Relaxed surfaces of Mn2GeCo3 (P63/mmc)

Miller indices refer to the conventional cell with roughly a = 4.8 Å, c = 7.7 Å. A slab's termination, or an adsorbate's site, needn't be the most stable one. Unless it was free, the lattice is the bulk crystal's, which may come from another functional.

A (0001) slab (24 Co, 8 Ge and 16 Mn atoms, net moment 101.7 μB), relaxed in r2SCAN:
48
Lattice="4.7693 0 0 0 8.2607 0 0 0 29.8664" pbc="T T F"
Ge 0 8.251 7.186
Mn 2.385 1.274 7.834
Mn 0 5.559 7.834
Co 0 1.461 9.084
Co 1.175 3.431 9.067
Co 3.594 3.431 9.067
Co 2.385 5.486 9.08
Co 1.252 7.511 9.13
Co 3.518 7.511 9.13
Mn 2.385 1.381 10.521
Mn 0 5.494 10.5
Ge 0 0.02 11.024
Ge 2.385 4.113 11.036
Mn 0 2.741 11.578
Mn 2.385 6.886 11.569
Co 1.241 0.714 12.993
Co 3.528 0.714 12.993
Co 2.385 2.696 12.989
Co 1.146 4.847 12.982
Co 3.623 4.847 12.982
Co 0 6.825 12.988
Mn 0 2.753 14.398
Mn 2.385 6.889 14.385
Ge 2.385 4.136 14.933
Ge 0 8.255 14.933
Mn 2.385 1.378 15.468
Mn 0 5.503 15.481
Co 0 1.434 16.877
Co 1.143 3.416 16.873
Co 3.626 3.416 16.873
Co 2.385 5.566 16.878
Co 1.239 7.544 16.885
Co 3.531 7.544 16.885
Mn 2.385 1.39 18.288
Mn 0 5.505 18.297
Ge 0 0.017 18.83
Ge 2.385 4.11 18.842
Mn 0 2.75 19.345
Mn 2.385 6.897 19.366
Co 1.133 4.88 20.736
Co 3.636 4.88 20.736
Co 1.209 0.699 20.8
Co 3.56 0.699 20.8
Co 2.385 2.669 20.782
Co 0 6.905 20.787
Mn 0 2.857 22.032
Mn 2.385 6.832 22.032
Ge 2.385 4.14 22.68

A (0001) slab (12 Co, 4 Ge and 8 Mn atoms, net moment 51.6 μB), relaxed in r2SCAN with the first 10 atoms held:
24
Lattice="4.7693 0 0 -2.3847 4.1304 0 0 0 29.3244" pbc="T T F"
Mn 0 2.754 11.579
Co 1.243 0.717 12.985
Co 3.527 0.717 12.985
Co 2.385 2.696 12.985
Mn 0 2.754 14.391
Ge 0 0 14.933
Mn 2.385 1.377 15.475
Co 0 1.435 16.882
Co -1.142 3.413 16.882
Co 1.142 3.413 16.882
Ge 0 0 7.152
Mn 2.385 1.377 7.783
Co 0 1.435 9.103
Co -1.142 3.413 9.103
Co 1.142 3.413 9.103
Mn 2.385 1.377 10.52
Ge 0 0 11.035
Mn 2.385 1.377 18.29
Ge 0 0 18.836
Mn 0 2.754 19.372
Co 1.214 0.701 20.8
Co 3.556 0.701 20.8
Co 2.385 2.729 20.8
Mn 0 2.754 22.014

A (10-12) slab (24 Co, 8 Ge and 16 Mn atoms, net moment 104 μB), relaxed in r2SCAN:
48
Lattice="4.7693 0 0 0 11.3567 0 0 0 25.4612" pbc="T T F"
Mn 0 3.001 7.429
Co 1.183 0.544 7.744
Co 3.586 0.544 7.744
Mn 2.385 9.468 8.073
Co 0 5.715 8.18
Ge 2.385 2.485 8.349
Ge 0 8.074 8.284
Co 0 10.377 8.907
Mn 2.385 6.683 9.128
Co 1.158 4.25 9.414
Co 3.611 4.25 9.414
Mn 0 1.687 9.856
Mn 2.385 0.021 10
Co 1.229 8.802 10.394
Co 3.54 8.802 10.394
Mn 0 6.383 10.754
Co 2.385 2.649 10.867
Ge 2.385 5.008 11.344
Ge 0 10.687 11.286
Co 2.385 7.39 11.768
Mn 0 3.638 11.88
Co 1.246 1.197 12.227
Co 3.524 1.197 12.227
Mn 2.385 10.063 12.644
Mn 0 8.324 12.817
Co 1.139 5.834 13.235
Co 3.63 5.834 13.235
Mn 2.385 3.393 13.581
Co 0 10.997 13.693
Ge 0 2.023 14.117
Ge 2.385 7.7 14.175
Co 0 4.382 14.594
Mn 2.385 0.647 14.707
Co 1.156 9.585 15.067
Co 3.614 9.585 15.067
Mn 0 7.009 15.461
Mn 2.385 5.344 15.605
Co 1.226 2.781 16.047
Co 3.543 2.781 16.047
Mn 0 0.348 16.333
Co 2.385 8.01 16.554
Ge 0 4.546 17.113
Ge 2.385 10.313 17.177
Co 2.385 1.316 17.281
Mn 0 8.919 17.388
Co 1.201 6.486 17.717
Co 3.568 6.486 17.717
Mn 2.385 4.03 18.032

A (10-11) slab (36 Co, 12 Ge and 24 Mn atoms, net moment 157.3 μB), relaxed in r2SCAN:
72
Lattice="9.1368 0 0 -2.4896 9.2081 0 0 0 25.2285" pbc="T T F"
Ge 3.292 0.882 7.244
Co 1.052 0.285 7.602
Co 0.171 4.989 7.719
Mn 6.228 4.138 7.762
Mn 4.948 8.763 7.757
Mn 1.725 2.885 8.218
Mn 0.443 7.582 8.225
Co 5.005 0.088 8.684
Co 4.366 2.452 8.672
Co 3.642 4.688 8.673
Co 3.019 6.991 8.676
Ge 5.352 6.377 8.84
Ge 6.645 1.807 8.935
Co -0.185 1.163 9.224
Co -0.795 3.535 9.18
Co -1.42 5.755 9.168
Co -2.088 8.095 9.215
Mn 2.503 0.678 9.889
Mn 1.309 5.296 9.85
Co 3.162 3.32 10.423
Co 1.906 7.933 10.418
Mn 5.837 4.045 10.498
Mn 4.603 8.664 10.497
Ge 0.808 2.713 10.814
Ge -0.436 7.272 10.809
Co 7.647 2.074 11.148
Mn 3.695 5.941 11.14
Co 6.373 6.657 11.103
Mn 4.947 1.339 11.164
Mn -0.877 4.711 11.748
Mn 0.366 0.091 11.771
Co 2.496 1.863 12.328
Co 1.844 4.257 12.346
Co 1.239 6.461 12.347
Co 0.6 8.853 12.33
Ge 4.156 3.606 12.621
Ge 2.914 8.187 12.608
Co 7.064 0.722 12.9
Co 6.471 2.939 12.898
Co 5.831 5.332 12.882
Co 5.226 7.536 12.882
Mn 0.058 2.494 13.457
Mn -1.19 7.082 13.481
Co 1.913 0.51 14.081
Mn 4.613 1.246 14.065
Co 0.697 5.136 14.125
Mn 3.375 5.852 14.089
Ge 7.507 4.521 14.419
Ge 6.263 9.08 14.414
Mn 2.467 3.129 14.731
Mn 1.234 7.748 14.731
Co 5.165 3.86 14.81
Co 3.908 8.472 14.806
Mn 7.057 1.907 15.34
Mn 5.761 6.497 15.378
Co 0.608 1.422 16.005
Co 0.022 3.698 16.014
Co -1.272 8.258 16.049
Co -0.646 6.038 16.061
Ge 2.915 0.778 16.294
Ge 1.718 5.416 16.389
Co 4.555 2.497 16.545
Co 5.194 0.132 16.556
Co 4.052 4.802 16.553
Co 3.429 7.105 16.555
Mn 6.628 4.21 17.003
Mn 5.346 8.907 17.01
Mn 2.123 3.029 17.471
Co 6.9 6.804 17.509
Mn 0.842 7.655 17.467
Co 8.508 2.3 17.627
Ge 6.268 1.703 17.984

A (11-20) slab (30 Co, 10 Ge and 20 Mn atoms, net moment 130.6 μB), relaxed in r2SCAN:
60
Lattice="7.7932 0 0 0 8.2607 0 0 0 26.103" pbc="T T F"
Co 1.948 3.595 7.213
Co 5.845 4.666 7.213
Ge 0 0 8.291
Ge 3.897 0 8.291
Co 1.948 1.427 8.397
Mn 4.399 2.753 8.385
Mn 7.291 2.753 8.385
Mn 0.502 5.508 8.385
Mn 3.395 5.508 8.385
Co 5.845 6.834 8.397
Co 5.845 0.744 9.43
Co 1.948 3.433 9.412
Co 5.845 4.828 9.412
Co 1.948 7.516 9.43
Mn 0.546 1.372 10.693
Mn 3.35 1.372 10.693
Co 5.845 2.668 10.67
Ge 0 4.13 10.721
Ge 3.897 4.13 10.721
Co 1.948 5.592 10.67
Mn 4.443 6.889 10.693
Mn 7.247 6.889 10.693
Co 5.845 0.711 11.79
Co 1.948 7.55 11.79
Co 1.948 3.415 11.915
Co 5.845 4.846 11.915
Ge 0 0 13.051
Ge 3.897 0 13.051
Co 1.948 1.425 13.051
Mn 4.442 2.747 13.051
Mn 7.248 2.747 13.051
Mn 0.546 5.514 13.051
Mn 3.351 5.514 13.051
Co 5.845 6.836 13.051
Co 1.948 3.415 14.188
Co 5.845 4.846 14.188
Co 5.845 0.711 14.313
Co 1.948 7.55 14.313
Mn 0.546 1.372 15.41
Mn 3.35 1.372 15.41
Co 5.845 2.668 15.433
Ge 0 4.13 15.382
Ge 3.897 4.13 15.382
Co 1.948 5.592 15.433
Mn 4.443 6.889 15.41
Mn 7.247 6.889 15.41
Co 5.845 0.744 16.673
Co 1.948 3.433 16.691
Co 5.845 4.828 16.691
Co 1.948 7.516 16.673
Co 1.948 1.427 17.705
Mn 4.399 2.753 17.718
Mn 7.291 2.753 17.718
Mn 0.502 5.508 17.718
Mn 3.395 5.508 17.718
Co 5.845 6.834 17.705
Ge 0 0 17.812
Ge 3.897 0 17.812
Co 1.948 3.595 18.89
Co 5.845 4.666 18.89

A (10-10) slab (36 Co, 12 Ge and 24 Mn atoms, net moment 155.2 μB), relaxed in r2SCAN:
72
Lattice="7.7932 0 0 0 9.5387 0 0 0 26.6711" pbc="T T F"
Ge 0.021 0.005 7.315
Ge 3.875 0.005 7.315
Co 5.845 1.194 7.96
Co 5.845 3.605 7.999
Co 5.845 5.935 7.991
Co 5.845 8.349 7.954
Co 1.948 0.004 8.548
Co 1.948 4.766 8.517
Mn 0.488 2.36 8.578
Mn 3.409 2.36 8.578
Mn 0.485 7.181 8.573
Mn 3.411 7.181 8.573
Mn 4.43 4.77 9.83
Mn 7.259 4.77 9.83
Co 5.845 7.182 9.848
Co 5.845 2.357 9.857
Mn 4.44 0.001 9.993
Mn 7.25 0.001 9.993
Co 1.948 3.614 10.449
Co 1.948 5.928 10.444
Co 1.948 1.139 10.543
Co 1.948 8.402 10.535
Ge 0.002 2.411 11.297
Ge 3.894 2.411 11.297
Ge 0.004 7.127 11.294
Ge 3.892 7.127 11.294
Co 5.845 1.15 12.026
Co 5.845 3.632 12.01
Co 5.845 5.905 11.998
Co 5.845 8.39 12.012
Mn 0.551 4.764 12.621
Mn 3.345 4.764 12.621
Mn 0.551 0.008 12.662
Mn 3.345 0.008 12.662
Co 1.948 2.387 12.685
Co 1.948 7.154 12.681
Co 5.845 0 13.99
Co 5.845 4.767 13.986
Mn 4.448 7.146 14.009
Mn 7.242 7.146 14.009
Mn 4.448 2.391 14.05
Mn 7.242 2.391 14.05
Co 1.948 6.004 14.645
Co 1.948 1.249 14.673
Co 1.948 3.522 14.661
Co 1.948 8.302 14.659
Ge 3.901 0.027 15.377
Ge 7.789 0.027 15.377
Ge 3.899 4.743 15.374
Ge 7.791 4.743 15.374
Co 5.845 6.015 16.128
Co 5.845 8.291 16.136
Co 5.845 1.226 16.227
Co 5.845 3.54 16.222
Mn 0.544 7.153 16.678
Mn 3.353 7.153 16.678
Mn 0.534 2.384 16.841
Mn 3.363 2.384 16.841
Co 1.948 4.797 16.814
Co 1.948 9.511 16.824
Mn 4.384 4.794 18.093
Mn 7.306 4.794 18.093
Co 5.845 7.15 18.123
Mn 4.382 9.512 18.098
Mn 7.308 9.512 18.098
Co 5.845 2.388 18.155
Co 1.948 1.219 18.68
Co 1.948 3.549 18.672
Co 1.948 5.96 18.711
Co 1.948 8.344 18.717
Ge 3.918 7.149 19.356
Ge 7.772 7.149 19.356

A (10-13) slab (30 Co, 10 Ge and 20 Mn atoms, net moment 129.5 μB), relaxed in r2SCAN with the first 20 atoms held:
60
Lattice="4.7693 0 0 2.3847 14.6381 0 0 0 25.0608" pbc="T T F"
Mn 2.385 10.265 10.531
Co 3.527 12.786 10.606
Co 6.012 12.786 10.606
Mn 2.385 0.62 10.713
Co 4.769 4.326 11.324
Ge 2.385 7.645 11.538
Co 4.769 10.964 11.752
Mn 4.769 0.032 12.363
Co 1.243 2.505 12.47
Co 3.527 2.505 12.47
Mn 2.385 5.026 12.545
Ge 4.769 13.216 12.637
Mn 4.769 6.769 12.73
Co 3.627 9.29 12.805
Co 5.911 9.29 12.805
Mn 2.385 11.762 12.912
Co 2.385 0.83 13.523
Ge 4.769 4.149 13.737
Co 2.385 7.468 13.951
Mn 4.769 11.174 14.562
Ge 2.385 14.517 7.209
Co 2.385 3.342 7.496
Ge 2.385 5.621 8.071
Mn 4.769 7.039 8.131
Co 3.567 9.496 8.321
Co 5.972 9.496 8.321
Mn 2.385 12.082 8.304
Mn 4.769 13.958 8.34
Co 1.207 1.647 8.394
Co 3.562 1.647 8.394
Mn 4.769 4.075 8.6
Ge 4.769 11.393 9.041
Co 2.385 7.761 9.127
Co 2.385 14.466 9.622
Mn 2.385 3.513 10.122
Co 1.16 5.965 10.273
Co 3.609 5.965 10.273
Mn 4.769 8.545 10.396
Ge 4.769 2.058 10.45
Co 3.53 13.641 14.65
Co 6.009 13.641 14.65
Mn 4.769 1.547 14.754
Ge 2.385 9.751 14.799
Mn 2.385 3.252 14.887
Co 1.226 5.83 15.004
Co 3.544 5.83 15.004
Mn 4.769 8.272 15.13
Co 2.385 11.98 15.815
Ge 2.385 0.438 16.204
Co 4.769 4.047 16.154
Mn 2.385 7.734 16.665
Co 3.597 10.183 16.8
Co 5.942 10.183 16.8
Mn 4.769 12.535 16.86
Mn 2.385 14.384 16.934
Co 1.182 2.313 16.966
Co 3.587 2.313 16.966
Mn 2.385 4.771 17.151
Ge 4.769 6.2 17.207
Co 4.769 8.502 17.756

A (11-22) slab (36 Co, 12 Ge and 24 Mn atoms, net moment 155.7 μB), relaxed in r2SCAN:
72
Lattice="8.2607 0 0 0 9.1368 0 0 0 26.484" pbc="T T F"
Co 2.684 0.453 7.389
Ge 4.207 2.244 7.905
Mn 6.913 1.62 8.033
Ge 0.068 6.612 8.04
Mn 5.534 6.236 8.057
Co 7.725 4.333 8.233
Co 3.174 4.453 8.227
Co 0.752 8.924 8.2
Co 4.785 8.996 8.271
Mn 1.423 2.471 8.544
Mn 2.712 7.143 8.531
Co 5.611 3.772 9.106
Co 6.817 8.291 9.145
Mn 1.353 4.953 9.936
Mn 2.768 0.407 9.958
Co 7.57 3.145 10.128
Ge 8.255 0.804 10.228
Co 3.441 3.105 10.192
Ge 4.129 5.408 10.159
Co 4.848 7.727 10.158
Co 0.685 7.632 10.256
Mn 5.485 1.307 10.461
Mn 6.906 5.846 10.498
Co 1.451 2.488 11.234
Co 2.704 7.063 11.249
Mn 5.509 3.692 11.938
Mn 6.882 8.257 11.948
Co 3.43 1.912 12.163
Ge 0.005 4.148 12.237
Co 0.715 6.455 12.189
Ge 4.143 8.734 12.235
Co 7.545 1.855 12.261
Co 4.842 6.409 12.261
Mn 1.378 0.049 12.515
Mn 2.759 4.617 12.504
Co 5.575 1.259 13.241
Co 6.816 5.812 13.243
Mn 1.372 2.454 13.98
Mn 2.753 7.021 13.969
Co 7.549 0.661 14.223
Ge 4.125 2.923 14.247
Co 4.846 5.215 14.223
Ge 8.248 7.473 14.249
Co 3.415 0.615 14.295
Co 0.7 5.159 14.321
Mn 6.882 3.379 14.546
Mn 5.509 7.951 14.536
Co 1.427 0.008 15.235
Co 2.679 4.583 15.25
Mn 5.485 1.224 15.986
Mn 6.906 5.764 16.023
Co 3.445 8.575 16.228
Ge 0.001 1.663 16.325
Co 0.689 3.965 16.292
Ge 4.136 6.267 16.256
Co 7.543 8.48 16.326
Co 4.822 3.925 16.356
Mn 2.777 2.117 16.548
Mn 1.362 6.663 16.526
Co 5.575 7.916 17.339
Co 6.78 3.299 17.378
Mn 2.708 4.599 17.94
Mn 1.418 9.064 17.953
Co 7.606 7.211 18.213
Co 0.956 2.617 18.257
Co 4.666 2.738 18.251
Co 3.378 7.283 18.284
Ge 4.063 0.458 18.444
Mn 6.857 0.835 18.427
Mn 5.478 5.45 18.451
Ge 8.184 4.827 18.579
Co 1.447 6.617 19.095

A (11-21) slab (30 Co, 10 Ge and 20 Mn atoms, net moment 129.8 μB), relaxed in r2SCAN with the first 21 atoms held:
60
Lattice="8.2607 0 0 4.1304 8.1499 0 0 0 25.6335" pbc="T T F"
Mn 2.754 1.812 10.972
Ge 8.261 2.331 11.131
Mn 5.507 2.849 11.289
Co 0.717 0.104 11.749
Co 4.848 0.133 11.653
Co 9.695 4.194 11.701
Mn 5.507 5.538 12.112
Ge 8.261 6.057 12.271
Mn 11.014 6.575 12.429
Co 3.413 3.859 12.793
Co 6.826 7.92 12.841
Co 7.543 3.83 12.889
Mn 6.884 1.114 13.252
Ge 4.13 1.633 13.411
Mn 1.377 2.151 13.569
Co 4.848 7.585 13.933
Co 5.565 3.496 13.981
Co 8.978 7.556 14.029
Mn 9.638 4.841 14.392
Ge 4.13 5.359 14.551
Mn 6.884 5.877 14.71
Co 9.674 5.457 7.283
Co 8.834 1.977 7.373
Ge 8.243 7.363 7.69
Mn 5.539 6.885 7.787
Mn 11.026 7.925 8.014
Co 2.706 1.114 8.328
Co 7.656 5.092 8.309
Co 3.359 5.292 8.323
Ge 4.133 3.028 8.717
Mn 6.846 2.565 8.797
Mn 9.685 3.559 9.045
Co 0.696 0.826 9.301
Co 4.834 0.809 9.359
Co 5.572 4.845 9.402
Mn 9.627 6.238 9.872
Ge 4.161 6.742 10.049
Mn 6.911 7.266 10.206
Co 7.535 4.57 10.513
Co 6.796 0.475 10.566
Co 3.434 4.502 10.616
Co 7.538 3.183 15.101
Co 10.938 7.211 15.086
Co 3.421 3.119 15.199
Mn 2.783 0.428 15.472
Ge 8.283 0.961 15.648
Mn 5.508 1.454 15.796
Co 1.449 2.832 16.323
Co 8.992 6.844 16.305
Co 4.861 6.873 16.319
Mn 5.516 4.181 16.637
Mn 2.733 5.112 16.907
Ge 8.265 4.625 17.004
Co 7.339 2.34 17.327
Co 3.587 2.547 17.341
Co 6.858 6.568 17.316
Mn 11.048 7.851 17.618
Ge 4.188 0.357 17.894
Mn 1.425 0.76 17.903
Co 4.676 5.982 18.325

A (20-23) slab (42 Co, 14 Ge and 28 Mn atoms, net moment 182.4 μB), relaxed in r2SCAN with the first 29 atoms held:
84
Lattice="4.7693 0 0 2.3847 19.9117 0 0 0 25.7748" pbc="T T F"
Mn 2.385 5.668 11.069
Mn 2.385 19.11 11.203
Mn 2.385 10.432 11.339
Ge 2.385 14.771 11.271
Mn 4.769 3.962 11.472
Co 3.627 16.743 11.922
Co 5.911 16.743 11.922
Co 4.769 6.733 11.99
Ge 4.769 9.15 12.079
Co 1.142 1.558 12.236
Co 3.627 1.558 12.236
Co 4.769 11.568 12.168
Mn 4.769 14.339 12.686
Mn 2.385 7.869 12.819
Ge 2.385 3.53 12.887
Mn 4.769 19.102 12.955
Mn 2.385 12.633 13.089
Co 1.142 5.501 13.538
Co 3.627 5.501 13.538
Co 2.385 15.403 13.606
Ge 2.385 17.821 13.696
Co 4.769 0.327 13.785
Co 1.243 10.229 13.853
Co 3.527 10.229 13.853
Mn 4.769 3.097 14.302
Mn 4.769 16.54 14.436
Ge 4.769 12.201 14.504
Mn 4.769 7.861 14.572
Mn 2.385 1.392 14.706
Co 4.769 0.699 7.259
Ge 4.769 3.01 7.324
Co 3.583 15.389 7.546
Co 5.956 15.389 7.546
Ge 4.769 17.439 7.963
Mn 2.385 1.824 8.055
Mn 4.769 8.335 8.087
Mn 4.769 13.052 8.26
Mn 2.385 6.601 8.449
Co 2.385 9.342 8.743
Ge 2.385 11.679 8.71
Co 3.548 19.35 8.713
Co 5.991 19.35 8.713
Co 2.385 14.097 8.942
Co 1.234 4.158 9.004
Co 3.535 4.158 9.004
Mn 2.385 16.975 9.386
Ge 4.769 6.107 9.564
Mn 4.769 1.72 9.735
Mn 4.769 10.51 9.693
Mn 4.769 15.263 9.868
Co 1.241 8.099 10.313
Co 3.528 8.099 10.313
Co 4.769 17.98 10.383
Ge 2.385 0.481 10.508
Co 2.385 2.922 10.541
Co 3.61 12.781 10.634
Co 5.929 12.781 10.634
Co 3.543 14.189 15.148
Co 5.996 14.189 15.148
Co 2.385 4.115 15.218
Ge 2.385 6.582 15.273
Co 2.385 8.957 15.407
Co 3.618 18.932 15.482
Co 5.92 18.932 15.482
Mn 4.769 5.321 15.886
Mn 2.385 11.685 15.902
Mn 2.385 16.482 16.102
Ge 4.769 1.08 16.261
Mn 4.769 9.955 16.404
Co 4.769 12.862 16.837
Co 1.169 3.124 16.853
Co 3.6 3.124 16.853
Co 4.769 17.663 17.008
Co 1.098 7.483 17.099
Co 3.671 7.483 17.099
Ge 4.769 15.304 17.058
Mn 2.385 0.605 17.338
Mn 2.385 13.88 17.523
Mn 2.385 5.287 17.599
Mn 2.385 18.712 17.684
Ge 2.385 9.395 17.819
Co 4.769 5.328 18.197
Co 3.575 11.5 18.193
Co 5.964 11.5 18.193

A (21-30) slab (42 Co, 14 Ge and 28 Mn atoms, net moment 182.7 μB), relaxed in r2SCAN with the first 38 atoms held:
84
Lattice="7.7932 0 0 0 12.6185 0 0 0 26.1611" pbc="T T F"
Ge 0 9.013 10.739
Ge 3.897 9.013 10.739
Co 5.845 1.371 10.944
Co 5.845 7.604 11.01
Co 1.948 12.581 11.215
Mn 0.542 6.309 11.259
Mn 3.355 6.309 11.259
Mn 4.439 3.605 11.78
Mn 7.251 3.605 11.78
Co 5.845 9.952 11.823
Co 1.948 2.31 12.029
Co 1.948 8.544 12.095
Ge 0 0.901 12.3
Ge 3.897 0.901 12.3
Co 5.845 5.878 12.505
Co 5.845 12.111 12.571
Co 1.948 4.469 12.777
Mn 0.542 10.816 12.82
Mn 3.355 10.816 12.82
Mn 4.439 8.112 13.341
Mn 7.251 8.112 13.341
Co 5.845 1.841 13.385
Co 1.948 6.817 13.59
Co 1.948 0.432 13.656
Ge 0 5.408 13.861
Ge 3.897 5.408 13.861
Co 5.845 3.999 14.132
Co 5.845 10.384 14.067
Co 1.948 8.975 14.338
Mn 0.542 2.704 14.381
Mn 3.355 2.704 14.381
Mn 4.439 0 14.902
Mn 7.251 0 14.902
Co 5.845 6.347 14.946
Co 1.948 4.938 15.217
Co 1.948 11.323 15.151
Ge 0 9.915 15.422
Ge 3.897 9.915 15.422
Co 5.845 8.807 7.25
Co 1.948 7.791 7.444
Co 5.845 11.194 8.015
Mn 0.511 9.878 8.234
Mn 3.385 9.878 8.234
Mn 4.403 7.191 8.742
Mn 7.287 7.191 8.742
Co 5.845 0.757 8.803
Co 1.948 5.887 9.008
Co 1.948 12.147 8.989
Ge -0.001 4.489 9.199
Ge 3.897 4.489 9.199
Co 5.845 9.419 9.351
Co 5.845 3.115 9.538
Co 1.948 8.04 9.638
Mn 0.491 1.789 9.75
Mn 3.406 1.789 9.75
Co 5.845 5.456 10.189
Mn 4.43 11.719 10.167
Mn 7.26 11.719 10.167
Co 1.948 10.421 10.437
Co 1.948 3.97 10.473
Co 5.845 2.339 15.696
Co 5.845 8.494 15.688
Mn 0.547 7.232 15.873
Mn 3.35 7.232 15.873
Co 1.948 0.851 15.973
Mn 4.382 4.51 16.459
Mn 7.308 4.51 16.459
Co 5.845 10.852 16.536
Co 1.948 3.163 16.634
Co 1.948 9.479 16.811
Ge 3.902 1.791 16.959
Ge 7.788 1.791 16.959
Co 5.845 0.388 17.156
Co 5.845 6.743 17.19
Co 1.948 5.45 17.399
Mn 0.511 11.713 17.422
Mn 3.385 11.713 17.422
Mn 4.406 9.005 17.927
Mn 7.284 9.005 17.927
Co 1.948 7.724 18.177
Ge 3.912 6.386 18.383
Ge 7.778 6.386 18.383
Co 5.845 11.107 18.731
Co 1.948 10.069 18.938

A (11-23) slab (36 Co, 12 Ge and 24 Mn atoms, net moment 155.9 μB), relaxed in r2SCAN with the first 29 atoms held:
72
Lattice="8.2607 0 0 4.1304 10.5789 0 0 0 24.7833" pbc="T T F"
Mn 2.754 6.14 10.544
Co 5.565 2.693 10.616
Co 8.978 8.017 10.579
Co 4.848 7.949 10.653
Mn 6.884 9.825 10.689
Ge 4.13 10.224 11.056
Mn 5.507 0.045 11.422
Co 3.413 1.853 11.532
Co 7.543 1.921 11.458
Co 6.826 7.176 11.495
Mn 9.638 3.729 11.567
Ge 4.13 4.128 11.934
Mn 6.884 4.528 12.301
Co 4.848 6.404 12.336
Co 1.435 1.08 12.373
Co 8.978 6.336 12.41
Mn 11.014 8.212 12.446
Ge 8.261 8.612 12.812
Co 3.413 0.308 13.215
Mn 5.507 9.011 13.179
Co 7.543 0.24 13.289
Mn 5.507 2.116 13.324
Co 2.696 5.564 13.252
Ge 8.261 2.516 13.691
Mn 2.754 2.915 14.057
Co 8.978 4.791 14.093
Co 9.695 10.047 14.13
Co 4.848 4.723 14.167
Mn 6.884 6.6 14.203
Co 0.762 0.794 7.317
Mn 2.59 2.584 7.394
Ge 8.122 2.998 7.411
Mn 5.531 3.336 8.085
Co 3.52 5.097 8.085
Co 7.28 5.198 8.063
Mn 9.646 6.952 8.218
Co 6.796 10.42 8.189
Ge 4.197 7.34 8.284
Co 9.686 4.343 8.832
Mn 6.85 7.779 8.822
Co 4.806 9.578 8.826
Co 8.857 9.511 8.913
Mn 6.959 0.84 9.028
Ge 4.273 1.281 9.124
Mn 1.364 1.636 9.681
Co 3.409 3.544 9.703
Co 10.96 8.766 9.711
Co 7.559 3.487 9.785
Mn 5.485 5.407 9.872
Ge 8.235 5.753 10.15
Ge 4.113 7.002 14.558
Mn 9.623 7.304 14.891
Co 11.711 9.276 14.944
Co 6.824 3.952 15.036
Co 7.534 9.198 15.029
Mn 1.383 0.54 15.058
Ge 4.309 0.846 15.675
Mn 6.966 1.286 15.728
Co 4.728 3.204 15.804
Co 8.939 3.121 15.902
Co 5.562 8.421 15.882
Mn 2.691 4.974 15.98
Ge 8.204 5.274 16.524
Mn 5.478 5.805 16.52
Co 2.679 2.305 16.55
Co 3.349 7.578 16.723
Co 7.625 7.603 16.654
Mn 9.705 9.346 16.698
Ge 4.027 9.792 17.328
Mn 6.745 10.129 17.345
Co 0.782 1.393 17.453
Co 9.664 6.9 17.506

A (20-21) slab (36 Co, 12 Ge and 24 Mn atoms, net moment 154.5 μB), relaxed in r2SCAN with the first 26 atoms held:
72
Lattice="4.7693 0 0 2.3847 16.1244 0 0 0 25.7861" pbc="T T F"
Ge 2.385 2.709 10.661
Mn 2.385 15.238 11.133
Co 2.385 0.458 11.549
Co 3.627 8.542 11.465
Co 5.911 8.542 11.465
Mn 4.769 11.118 11.465
Ge 2.385 6.475 11.659
Co 2.385 12.493 11.769
Mn 4.769 1.832 11.853
Co 1.142 4.408 11.854
Co 3.627 4.408 11.854
Mn 4.769 13.837 12.186
Ge 2.385 10.242 12.657
Mn 4.769 6.646 13.129
Mn 2.385 2.527 13.462
Co 2.385 7.991 13.545
Co 3.627 16.075 13.461
Co 5.911 16.075 13.461
Ge 2.385 14.008 13.655
Co 4.769 3.901 13.766
Mn 4.769 9.365 13.849
Co 3.627 11.941 13.85
Co 5.911 11.941 13.85
Mn 2.385 5.246 14.182
Ge 4.769 1.651 14.654
Mn 4.769 14.18 15.125
Mn 2.385 0.186 7.347
Ge 4.768 7.461 7.518
Co 4.769 1.771 7.644
Co 3.485 9.537 7.646
Co 6.053 9.537 7.645
Mn 2.384 12.193 7.596
Co 4.769 13.74 7.759
Co 1.161 5.353 7.929
Co 3.607 5.353 7.929
Mn 2.385 2.976 7.954
Ge 4.769 11.425 8.342
Mn 2.385 14.91 8.279
Mn 2.384 7.663 9.074
Co 1.144 1.031 9.449
Co 3.625 1.031 9.449
Mn 4.769 3.596 9.474
Co 4.769 9.038 9.538
Ge 4.769 15.065 9.709
Co 2.384 4.972 9.772
Mn 2.384 10.408 9.854
Co 3.553 12.973 9.86
Co 5.985 12.972 9.86
Mn 4.769 6.317 10.186
Co 1.219 7.511 15.452
Co 3.551 7.511 15.451
Mn 2.385 10.078 15.451
Ge 4.769 5.422 15.618
Co 2.385 15.519 15.568
Mn 2.385 0.789 15.782
Co 4.769 11.426 15.765
Co 1.24 3.343 15.859
Co 3.529 3.343 15.859
Mn 2.385 12.825 16.256
Ge 4.769 9.059 16.956
Mn 2.385 5.59 17.065
Mn 4.77 1.447 17.406
Co 3.591 15.057 17.416
Co 5.949 15.057 17.416
Co 4.77 6.769 17.546
Mn 2.385 8.298 17.72
Co 3.484 10.923 17.662
Co 6.055 10.923 17.661
Co 2.385 2.92 17.765
Ge 4.77 12.977 17.767
Mn 4.77 4.251 18.026
Ge 2.386 0.737 18.508
